Relaxed structures: P63/mmc Re(0001) on P21/c MoO2(100)

4 cells of Re(0001) on 1 of MoO2(100), with [1-100] along [010]; the film is strained by +2.4% and +2.1% in the plane and −1.4% along its normal. The learned potential PET-MAD placed the film on the substrate, for up to three pairs of terminations. DFT then relaxed up to 6 Å on each side of the interface, with the rest of the substrate held and the rest of the film rigid, and the same atoms of each slab alone.

The interface (Mo12O24Re24), relaxed in r2SCAN+rVV10:
60
Lattice="4.8651 0 0 0 5.6361 0 0 0 40.32" pbc="T T F"
O 1.11 2.232 7.215
O 1.326 5.053 7.216
Mo 0.163 0.651 7.961
Mo 2.275 3.469 7.96
O 3.524 1.947 8.427
O 3.774 4.765 8.424
O 1.075 1.069 9.576
O 1.359 3.888 9.573
Mo 2.508 2.322 10.136
Mo 4.791 5.139 10.132
O 3.407 0.657 10.892
O 3.895 3.472 10.891
O 1.475 2.28 11.923
O 0.959 5.097 11.924
Mo 2.395 0.596 12.717
Mo 0.038 3.414 12.717
O 3.8 1.85 13.281
O 3.498 4.668 13.281
O 1.367 1.037 14.354
O 1.066 3.855 14.354
Mo 4.827 2.291 14.919
Mo 2.471 5.109 14.919
O 3.923 0.588 15.663
O 3.376 3.407 15.663
O 0.934 2.274 16.736
O 1.49 5.098 16.738
Mo 0.024 0.558 17.501
Mo 2.404 3.381 17.496
O 3.427 1.75 17.996
O 3.876 4.571 18.009
O 1.432 3.848 19.147
O 0.992 1.016 19.163
Mo 2.451 2.228 19.71
Mo 4.822 5.024 19.753
O 3.396 0.553 20.269
O 3.92 3.329 20.275
Re 3.662 0.421 22.273
Re 3.687 3.21 22.289
Re 1.208 1.745 22.367
Re 1.256 4.592 22.358
Re 2.068 0.376 24.398
Re 4.448 1.8 24.413
Re 2.05 3.171 24.408
Re 4.466 4.604 24.381
Re 3.672 0.382 26.698
Re 1.232 1.792 26.696
Re 3.668 3.204 26.69
Re 1.229 4.613 26.687
Re 2.037 0.385 28.805
Re 4.47 1.794 28.805
Re 2.037 3.203 28.805
Re 4.47 4.612 28.805
Re 3.659 0.388 31.047
Re 1.226 1.797 31.047
Re 3.659 3.206 31.047
Re 1.226 4.615 31.047
Re 2.033 0.389 33.108
Re 4.465 1.798 33.108
Re 2.033 3.207 33.108
Re 4.465 4.616 33.108

The strained slab of P63/mmc Re(0001) alone (Re24), relaxed in r2SCAN+rVV10:
24
Lattice="4.8651 0 0 0 5.6361 0 0 0 24" pbc="T T F"
Re 3.723 0.381 6.636
Re 1.29 1.79 6.636
Re 3.723 3.199 6.636
Re 1.29 4.608 6.636
Re 2.1 0.381 8.676
Re 4.533 1.79 8.676
Re 2.1 3.199 8.676
Re 4.533 4.608 8.676
Re 3.716 0.381 10.97
Re 1.284 1.79 10.97
Re 3.716 3.199 10.97
Re 1.284 4.608 10.97
Re 2.07 0.381 13.08
Re 4.502 1.79 13.08
Re 2.07 3.199 13.08
Re 4.502 4.608 13.08
Re 3.691 0.384 15.322
Re 1.259 1.793 15.322
Re 3.691 3.202 15.322
Re 1.259 4.611 15.322
Re 2.065 0.386 17.383
Re 4.498 1.794 17.383
Re 2.065 3.203 17.383
Re 4.498 4.612 17.383
